Relaxed crystal structures

Rb2CaFeF6 (Immm), relaxed in r2SCAN+U:
{"group": "Immm", "cell": {"a": 6.015, "b": 6.124, "c": 8.674}, "sites": [["Rb", "4i", 0, 0, 0.2522], ["Ca", "2b", 0, 0.5, 0.5], ["Fe", "2d", 0.5, 0, 0.5], ["F", "4j", 0.5, 0, 0.2563], ["F", "8n", 0.2378, 0.2573, 0]]}

RbK2FeF6 (Fm-3m), relaxed in r2SCAN+U:
{"group": "Fm-3m", "cell": {"a": 9.034}, "sites": [["Rb", "4a", 0, 0, 0], ["K", "8c", 0.25, 0.25, 0.25], ["Fe", "4b", 0.5, 0.5, 0.5], ["F", "24e", 0.2859, 0, 0]]}

Rb2KFeF6 (Fm-3m), relaxed in PBE0:
{"group": "Fm-3m", "cell": {"a": 8.941}, "sites": [["K", "4a", 0, 0, 0], ["Rb", "8c", 0.25, 0.25, 0.25], ["Fe", "4b", 0.5, 0.5, 0.5], ["F", "24e", 0.2832, 0, 0]]}
